Relaxed point defects in ZnBeGe2N4 (I-4)

Each is one defect in a periodic cell, named by the atoms that it adds and removes. Nearby atoms may have rearranged, and its site needn't be the most stable one. Unless it was free, the lattice is the bulk crystal's, which may come from another functional.

Au in place of one Ge atom (AuBe10Ge19N40Zn10, charge -1), loosely relaxed in r2SCAN:
80
Lattice="4.3516 0 8.6477 -8.7032 4.3516 0 -4.3516 -8.7032 0" pbc="T T T"
Zn -4.337 -4.348 0.01
Ge -10.903 -2.172 0.008
Ge -6.529 -2.183 0.013
Ge -2.156 -2.174 0.001
Zn -8.716 -0.01 0.007
Zn -0.005 0.005 0.006
N -7.593 -5.554 1.13
N -5.455 1.205 1.115
N -5.433 -7.508 1.193
N -3.254 -5.536 1.187
N -9.828 -3.168 1.169
N -5.458 -3.181 1.168
N -1.107 -3.178 1.171
N -7.599 -1.183 1.167
N -3.237 -1.178 1.152
N -7.623 3.17 1.187
Be -4.35 -2.17 2.147
Ge -6.519 0.019 2.131
Be -4.354 2.178 2.134
Be -4.355 -6.523 2.2
Ge -6.519 -4.38 2.157
Ge -10.905 -4.346 2.177
Ge -2.185 -4.347 2.174
Be -8.71 -2.176 2.159
Be -0.005 -2.179 2.162
Ge -2.168 0.004 2.16
N -7.705 -3.29 3.134
N -3.37 -3.258 3.139
N -5.351 -1.062 3.132
N -0.992 -1.083 3.147
N -7.697 1.076 3.143
N -5.349 3.28 3.141
N -3.374 -7.627 3.207
N -5.338 -5.424 3.201
N -9.701 -1.067 3.168
N -3.362 1.073 3.152
Ge -8.703 -4.354 4.298
Zn -6.537 -2.167 4.293
Zn -2.176 -2.175 4.319
Ge -8.698 0.019 4.313
Ge -4.349 -0.016 4.309
Zn -6.512 2.169 4.313
Zn -2.209 -6.505 4.376
Ge -4.338 -4.317 4.354
Ge -0.019 -0.029 4.36
Zn -2.15 2.148 4.37
N -7.654 -5.35 5.463
N -3.103 -5.128 5.459
N -9.752 -3.356 5.461
N -5.469 -3.346 5.479
N -1.019 -3.305 5.48
N -7.63 -0.98 5.467
N -3.332 -1.047 5.481
N 1.112 -1.003 5.484
N -1.253 0.781 5.469
N -5.417 0.973 5.474
Au -4.359 -6.519 6.517
Ge -0.024 -6.491 6.465
Be -6.626 -4.292 6.472
Be -2.128 -4.267 6.491
Ge -4.391 -2.198 6.494
Ge 0.034 -2.153 6.498
Be -2.231 -0.086 6.495
Be -6.529 0.001 6.482
Be 2.267 -0.048 6.476
Ge -4.33 2.142 6.47
N -1.173 -5.414 7.481
N -5.756 -5.255 7.509
N -7.583 -3.193 7.489
N -3.185 -3.229 7.505
N 1.197 -3.247 7.494
N -5.553 -1.107 7.493
N -1.178 -1.127 7.504
N 1.405 0.922 7.51
N -3.181 1.069 7.489
N -5.475 3.201 7.484
Ge -2.138 -6.547 8.619
Zn -4.377 -4.376 8.617
Zn 0.024 0.03 8.597
Ge -2.212 2.206 8.615

Au in place of one Ge atom (AuBe10Ge19N40Zn10, charge +1), loosely relaxed in r2SCAN:
80
Lattice="4.3516 0 8.6477 -8.7032 4.3516 0 -4.3516 -8.7032 0" pbc="T T T"
Zn -4.372 -4.347 0.005
Ge -6.554 -2.188 0.027
N -5.467 -7.49 1.118
N -3.245 -5.52 1.136
N -1.112 -3.186 1.143
N -9.792 -3.147 1.135
N -3.275 -1.191 1.131
N -7.593 3.159 1.121
N -7.61 -5.522 1.172
N -5.47 -3.176 1.177
N -7.61 -1.177 1.182
N -5.459 1.187 1.163
Be -4.377 -6.498 2.085
Ge -10.847 -4.375 2.083
Ge -2.223 0.047 2.072
Be -8.677 2.155 2.081
Ge -6.54 -4.352 2.181
Ge -2.185 -4.353 2.154
Be -8.709 -2.168 2.166
Be -4.37 -2.166 2.157
Ge -6.532 0.011 2.169
Be -4.362 2.186 2.164
N -1.043 -1.117 2.94
N -3.334 -7.571 2.954
N -5.347 -5.431 3.165
N -7.722 -3.276 3.167
N -3.353 -3.266 3.156
N -9.72 -1.075 3.167
N -5.349 -1.061 3.159
N -7.72 1.094 3.158
N -3.345 1.085 3.16
N -5.373 3.286 3.168
Zn -2.216 -6.569 4.289
Ge -8.713 -4.349 4.325
Ge -4.35 -4.347 4.315
Ge -0.01 -4.342 4.316
Zn -6.532 -2.17 4.321
Zn -2.148 -2.128 4.277
Ge -4.353 0.009 4.314
Au -0.01 -0.015 4.319
Zn -2.144 2.148 4.352
Zn -6.571 2.216 4.354
N -7.632 -5.352 5.478
N -3.279 -5.358 5.466
N -9.793 -3.359 5.484
N -5.422 -3.361 5.476
N -1.081 -3.329 5.465
N -7.641 -0.981 5.473
N -3.274 -0.988 5.47
N -5.433 1.006 5.473
N 1.128 -1.029 5.699
N -1.141 1.026 5.686
Ge -4.325 -6.485 6.54
Ge -0.011 -6.512 6.466
Be -6.531 -4.334 6.477
Be -2.18 -4.335 6.465
Ge -4.349 -2.176 6.465
Be -6.539 0 6.475
Be -2.208 -0.032 6.547
Ge -4.358 2.178 6.481
Ge -0.039 -2.209 6.557
Be 2.196 0.039 6.559
N -5.541 -5.426 7.493
N -1.187 -5.426 7.459
N 1.182 -3.275 7.498
N -7.53 -3.23 7.465
N -3.173 -3.244 7.475
N -5.527 -1.099 7.46
N -1.212 -1.119 7.523
N 3.185 -1.105 7.502
N -3.191 1.104 7.493
N 1.189 1.131 7.516
Ge -2.176 -6.474 8.638
Zn -8.692 -4.33 8.641
Zn -4.34 -4.336 8.645
Ge -6.526 -2.162 8.621
Ge 2.171 -2.184 8.639
Zn -4.356 -0.02 8.645
Zn -0.018 0.012 8.634
Ge -2.167 2.168 8.63

Au in place of one Ge atom (AuBe10Ge19N40Zn10, charge +3), loosely relaxed in r2SCAN:
80
Lattice="4.3516 0 8.6477 -8.7032 4.3516 0 -4.3516 -8.7032 0" pbc="T T T"
Zn -4.352 -4.338 0.02
Ge -2.161 -2.196 0.014
Ge -6.522 -2.139 0.034
Zn -8.735 -0.035 0.01
Ge -6.481 -6.535 0.063
Zn -8.586 -4.265 0.062
Zn -4.358 -0.102 0.138
Ge -6.703 1.976 0.198
N -9.839 -3.2 1.114
N -5.417 -7.517 1.222
N -7.633 -5.557 1.156
N -3.262 -5.543 1.173
N -5.475 -3.169 1.175
N -1.096 -3.202 1.163
N -7.62 -1.176 1.184
N -3.221 -1.242 1.213
N -5.462 1.141 1.219
N -7.609 3.201 1.161
Be -4.346 -6.523 2.184
Ge -2.188 -4.361 2.156
Ge -10.882 -4.338 2.182
Ge -6.563 -4.342 2.157
Be -8.73 -2.166 2.173
Be -4.351 -2.172 2.158
Be -0.061 -2.233 2.189
Ge -6.566 -0.047 2.241
Ge -2.167 -0.015 2.17
Be -4.361 2.171 2.193
N -3.351 -3.246 3.133
N -0.991 -1.127 3.12
N -3.368 1.06 3.15
N -3.366 -7.617 3.196
N -5.371 -5.411 3.169
N -7.746 -3.273 3.154
N -9.739 -1.068 3.196
N -5.35 -1.091 3.178
N -7.727 1.075 3.177
N -5.367 3.277 3.166
Ge -4.457 -4.202 4.212
Zn -6.56 -6.51 4.314
Ge -8.753 -4.332 4.312
Ge -0.026 -4.332 4.341
Zn -2.18 -2.17 4.329
Zn -6.601 -2.124 4.307
Ge -0.01 -0.076 4.273
Ge -4.358 -0.001 4.322
Zn -6.536 2.169 4.341
Zn -2.201 -6.526 4.353
N -1.327 0.744 5.322
N -1.104 -7.694 5.509
N -7.638 -5.309 5.488
N -3.255 -5.076 5.475
N -5.491 -3.322 5.48
N -1.051 -3.307 5.505
N -7.662 -0.968 5.499
N -3.345 -1.048 5.476
N 1.082 -0.972 5.501
N -5.411 0.997 5.493
Be -6.779 -4.063 6.244
N -4.081 -5.326 6.438
Be -2.261 -0.123 6.448
Ge -0.056 -6.474 6.487
Ge -4.401 -2.161 6.499
Ge 0.03 -2.15 6.505
Be 2.248 -0.061 6.528
Be -6.547 0.025 6.492
Ge -4.355 2.186 6.476
Be -2.044 -4.166 6.581
Au -0.099 1.57 6.652
N -1.229 -5.426 7.499
N -7.56 -3.214 7.464
N -3.167 -3.181 7.499
N 1.178 -3.242 7.502
N -5.559 -1.087 7.489
N -1.182 -1.09 7.498
N -3.139 1.112 7.463
N -5.489 3.207 7.511
N 1.401 0.827 7.738
Zn -0.018 -8.681 8.644
Ge -6.56 -2.159 8.638

Au in place of one Ge atom (AuBe10Ge19N40Zn10, charge -3), loosely relaxed in r2SCAN:
80
Lattice="4.3516 0 8.6477 -8.7032 4.3516 0 -4.3516 -8.7032 0" pbc="T T T"
Zn -4.351 -4.343 0.005
Ge -10.908 -2.177 0.014
Ge -2.163 -2.16 0.006
Zn -0.017 0.009 0.025
N -5.427 -7.483 1.22
N -7.591 -5.542 1.177
N -3.26 -5.523 1.182
N -5.471 -3.168 1.158
N -1.11 -3.184 1.158
N -9.829 -3.144 1.191
N -7.6 -1.179 1.158
N -3.248 -1.19 1.168
N -5.475 1.205 1.162
N -7.638 3.15 1.202
Be -4.347 -2.167 2.145
Ge -6.533 0.019 2.144
Be -4.358 2.174 2.149
Be -4.361 -6.525 2.203
Ge -10.914 -4.351 2.165
Ge -6.522 -4.364 2.169
Ge -2.194 -4.336 2.178
Be -8.726 -2.16 2.16
Be -0.017 -2.166 2.161
Ge -2.167 0.008 2.158
N -7.713 -3.273 3.145
N -3.389 -3.24 3.119
N -9.687 -1.057 3.146
N -5.367 -1.067 3.142
N -0.99 -1.103 3.127
N -3.385 1.072 3.135
N -5.353 3.288 3.149
N -3.366 -7.632 3.187
N -5.341 -5.404 3.185
N -7.707 1.075 3.157
Ge -8.71 -4.344 4.306
Ge -0.017 -4.329 4.317
Zn -6.544 -2.164 4.314
Zn -2.184 -2.168 4.308
Ge -4.345 -0.014 4.305
Ge -0.041 0.001 4.349
Zn -6.52 2.178 4.316
Zn -6.487 -6.537 4.36
Zn -2.231 -6.512 4.369
Ge -4.326 -4.339 4.358
N -3.096 -5.135 5.37
N -1.262 0.801 5.372
N -7.656 -5.344 5.46
N -5.476 -3.351 5.479
N -9.76 -3.348 5.464
N -1.028 -3.294 5.482
N -7.649 -0.973 5.478
N -3.341 -1.048 5.477
N 1.109 -0.99 5.476
N -5.419 0.974 5.473
Be -2.18 -0.03 6.45
Ge -0.055 -6.481 6.482
Be -6.619 -4.297 6.498
Be -2.189 -4.3 6.454
Ge -4.401 -2.2 6.486
Ge 0.032 -2.136 6.486
Be -6.537 0.007 6.484
Be 2.252 -0.037 6.494
Ge -4.311 2.136 6.472
Au -4.34 -6.525 6.81
N -1.196 -5.4 7.487
N -7.609 -3.175 7.495
N -3.194 -3.22 7.495
N 1.192 -3.236 7.491
N -5.563 -1.105 7.493
N -1.179 -1.117 7.489
N -3.165 1.066 7.483
N -5.457 3.182 7.484
N -5.821 -5.165 7.62
N 1.479 0.823 7.63
Ge -2.18 -6.548 8.62
Zn -4.355 -4.386 8.624
Ge -2.181 -2.172 8.641
Zn -4.36 0 8.643
Zn -0.01 0.058 8.602
Ge -2.18 2.215 8.61

Au in place of one Ge atom (AuBe10Ge19N40Zn10, charge -2, atomic moments summing to 0.8 μB), loosely relaxed in r2SCAN:
80
Lattice="4.3516 0 8.6477 -8.7032 4.3516 0 -4.3516 -8.7032 0" pbc="T T T"
Zn -4.344 -4.35 0
Ge -10.904 -2.18 0.006
Zn -0.008 0.001 0.009
N -7.594 -5.553 1.138
N -5.466 1.202 1.124
N -5.425 -7.505 1.205
N -3.257 -5.535 1.177
N -9.826 -3.162 1.172
N -5.463 -3.178 1.154
N -1.107 -3.185 1.158
N -7.597 -1.186 1.154
N -3.24 -1.189 1.152
N -7.633 3.157 1.193
Ge -6.522 -4.378 2.149
Be -4.348 -2.172 2.137
Ge -6.525 0.015 2.13
Be -4.358 2.17 2.129
Be -4.357 -6.527 2.197
Ge -10.908 -4.351 2.164
Ge -2.189 -4.346 2.169
Be -8.716 -2.172 2.152
Be -0.012 -2.177 2.158
Ge -2.169 0 2.155
N -7.709 -3.289 3.13
N -3.379 -3.25 3.118
N -9.691 -1.065 3.148
N -5.359 -1.07 3.129
N -0.992 -1.099 3.131
N -7.7 1.072 3.144
N -3.376 1.069 3.134
N -5.35 3.28 3.138
N -3.367 -7.634 3.191
N -5.34 -5.417 3.183
Ge -8.705 -4.354 4.298
Ge -4.33 -4.33 4.344
Ge -0.003 -4.336 4.308
Zn -6.54 -2.172 4.295
Zn -2.18 -2.178 4.308
Ge -4.348 -0.02 4.299
Ge -0.029 -0.02 4.346
Zn -6.516 2.172 4.31
Zn -2.214 -6.512 4.364
Zn -2.145 2.153 4.354
N -3.087 -5.123 5.391
N -1.271 0.772 5.4
N -7.653 -5.353 5.457
N -9.755 -3.358 5.459
N -5.472 -3.355 5.471
N -1.02 -3.303 5.473
N -3.34 -1.054 5.472
N -7.636 -0.982 5.465
N 1.111 -0.997 5.476
N -5.418 0.969 5.466
Ge -0.037 -6.491 6.464
Be -6.618 -4.309 6.483
Be -2.153 -4.288 6.464
Ge -4.397 -2.206 6.483
Ge 0.034 -2.148 6.483
Be -2.21 -0.066 6.466
Be -6.532 -0.002 6.477
Be 2.254 -0.038 6.489
Ge -4.323 2.136 6.465
Au -4.355 -6.524 6.568
N -1.184 -5.415 7.477
N -7.595 -3.189 7.486
N -3.188 -3.232 7.491
N 1.194 -3.246 7.484
N -5.557 -1.111 7.487
N -1.178 -1.126 7.49
N -3.173 1.064 7.481
N -5.469 3.19 7.479
N -5.781 -5.228 7.561
N 1.429 0.886 7.569
Ge -2.148 -6.558 8.621
Zn -4.369 -4.387 8.609
Ge -2.18 -2.184 8.642
Ge 2.192 -2.174 8.644
Zn -4.362 -0.011 8.644
Zn 0.012 0.035 8.596
Ge -2.204 2.212 8.611

Au in place of one Ge atom (AuBe10Ge19N40Zn10, atomic moments summing to 0.8 μB), loosely relaxed in r2SCAN:
80
Lattice="4.3516 0 8.6477 -8.7032 4.3516 0 -4.3516 -8.7032 0" pbc="T T T"
Zn -4.337 -4.346 0.013
Ge -10.895 -2.175 0.01
Ge -6.529 -2.183 0.018
Ge -2.164 -2.173 0.003
Zn -8.714 -0.014 0.005
Zn -0.004 0.004 0.007
N -3.244 -1.171 1.147
N -5.454 1.193 1.143
N -5.445 -7.509 1.178
N -7.594 -5.543 1.154
N -3.251 -5.54 1.183
N -9.821 -3.17 1.172
N -5.457 -3.178 1.171
N -1.105 -3.178 1.162
N -7.603 -1.186 1.172
N -7.613 3.168 1.173
Be -4.351 -2.161 2.147
Ge -6.526 0.008 2.148
Be -4.353 -6.521 2.185
Ge -10.897 -4.352 2.175
Ge -6.52 -4.365 2.169
Ge -2.182 -4.344 2.166
Be -8.705 -2.182 2.164
Ge -2.175 0.003 2.154
Be -8.708 2.16 2.152
Be -4.357 2.183 2.15
N -3.361 -3.242 3.124
N -5.35 -1.064 3.145
N -0.997 -1.094 3.129
N -3.376 -7.632 3.196
N -5.332 -5.422 3.198
N -7.707 -3.286 3.151
N -9.71 -1.065 3.177
N -7.703 1.074 3.15
N -3.355 1.069 3.164
N -5.35 3.281 3.155
Ge -8.702 -4.353 4.313
Ge -4.332 -4.288 4.318
Ge 0.006 -4.335 4.324
Zn -6.534 -2.168 4.309
Zn -2.175 -2.174 4.321
Ge -0.021 -0.055 4.325
Ge -4.354 -0.015 4.323
Zn -6.518 2.168 4.321
Zn -2.199 -6.51 4.358
Zn -2.16 2.154 4.355
N -3.092 -5.109 5.448
N -7.645 -5.354 5.475
N -9.761 -3.352 5.473
N -5.454 -3.363 5.483
N -1.018 -3.3 5.483
N -3.333 -1.051 5.484
N -7.629 -0.985 5.478
N 1.1 -0.988 5.487
N -1.261 0.763 5.46
N -5.423 0.98 5.484
Au -4.363 -6.511 6.292
Ge -0.007 -6.507 6.476
Be -6.582 -4.322 6.47
Be -2.107 -4.253 6.494
Ge -4.386 -2.202 6.499
Ge 0.03 -2.15 6.503
Be -2.249 -0.097 6.5
Be -6.531 0.001 6.488
Be 2.223 -0.018 6.468
Ge -4.347 2.157 6.478
N -1.163 -5.425 7.483
N -5.665 -5.328 7.529
N -7.549 -3.226 7.49
N -3.177 -3.239 7.504
N 1.193 -3.243 7.495
N -5.55 -1.111 7.494
N -1.186 -1.118 7.504
N 3.195 -1.119 7.485
N 1.314 0.992 7.525
N -3.185 1.08 7.489
Ge -2.148 -6.514 8.635
Zn -4.358 -4.364 8.645
Zn 0.002 0.021 8.622
Ge -2.2 2.172 8.637

Au in place of one Ge atom (AuBe10Ge19N40Zn10, charge +2, atomic moments summing to 0.8 μB), loosely relaxed in r2SCAN:
80
Lattice="4.3516 0 8.6477 -8.7032 4.3516 0 -4.3516 -8.7032 0" pbc="T T T"
Zn -8.688 -4.337 0
Zn -4.37 -4.349 0.005
Ge -6.546 -2.185 0.018
N -5.464 -7.499 1.133
N -3.249 -5.527 1.146
N -9.801 -3.154 1.143
N -1.111 -3.177 1.144
N -3.278 -1.188 1.129
N -7.601 3.162 1.135
N -7.605 -5.525 1.169
N -5.465 -3.173 1.17
N -7.606 -1.176 1.171
N -5.457 1.189 1.162
Be -4.388 -6.488 2.105
Ge -10.836 -4.386 2.096
Ge -2.235 0.046 2.076
Be -8.665 2.138 2.091
Ge -2.185 -4.353 2.153
Ge -6.538 -4.344 2.172
Be -8.702 -2.168 2.162
Be -4.372 -2.166 2.155
Ge -6.527 0.004 2.161
Be -4.357 2.184 2.16
N -3.317 -7.569 3.013
N -1.066 -1.143 2.978
N -5.349 -5.425 3.164
N -7.72 -3.273 3.161
N -3.358 -3.269 3.152
N -9.713 -1.071 3.161
N -5.348 -1.064 3.157
N -7.716 1.086 3.155
N -3.349 1.081 3.163
N -5.361 3.279 3.17
Zn -6.519 -6.528 4.332
Zn -2.187 -6.538 4.309
Ge -8.706 -4.342 4.32
Ge -4.357 -4.342 4.318
Ge -0.002 -4.347 4.317
Zn -6.531 -2.17 4.319
Zn -2.177 -2.161 4.301
Ge -4.357 0.003 4.315
Au -0.046 -0.014 4.318
Zn -6.548 2.188 4.333
N -7.633 -5.345 5.479
N -3.278 -5.348 5.466
N -9.784 -3.352 5.479
N -5.426 -3.358 5.48
N -1.079 -3.339 5.465
N -7.636 -0.982 5.475
N -3.279 -0.989 5.475
N -5.431 1.002 5.478
N 1.14 -1.037 5.644
N -1.155 1.055 5.653
Ge -4.319 -6.468 6.54
Ge -0.003 -6.51 6.471
Be -6.534 -4.331 6.478
Be -2.178 -4.337 6.472
Ge -4.357 -2.177 6.474
Ge -0.038 -2.219 6.547
Be -6.537 -0.001 6.477
Be -2.218 -0.041 6.537
Be 2.209 0.058 6.536
Ge -4.358 2.181 6.476
N -5.543 -5.425 7.498
N -1.186 -5.433 7.464
N 1.183 -3.27 7.496
N -7.532 -3.235 7.472
N -3.175 -3.242 7.479
N -5.532 -1.096 7.471
N -1.204 -1.113 7.504
N 3.174 -1.099 7.489
N -3.189 1.11 7.492
N 1.187 1.126 7.5
Ge -2.174 -6.484 8.639
Zn -8.695 -4.332 8.641
Ge -6.531 -2.165 8.626
Ge 2.169 -2.178 8.636
Zn -4.353 -0.018 8.643
Zn -0.02 0.017 8.629
Ge -2.168 2.17 8.636
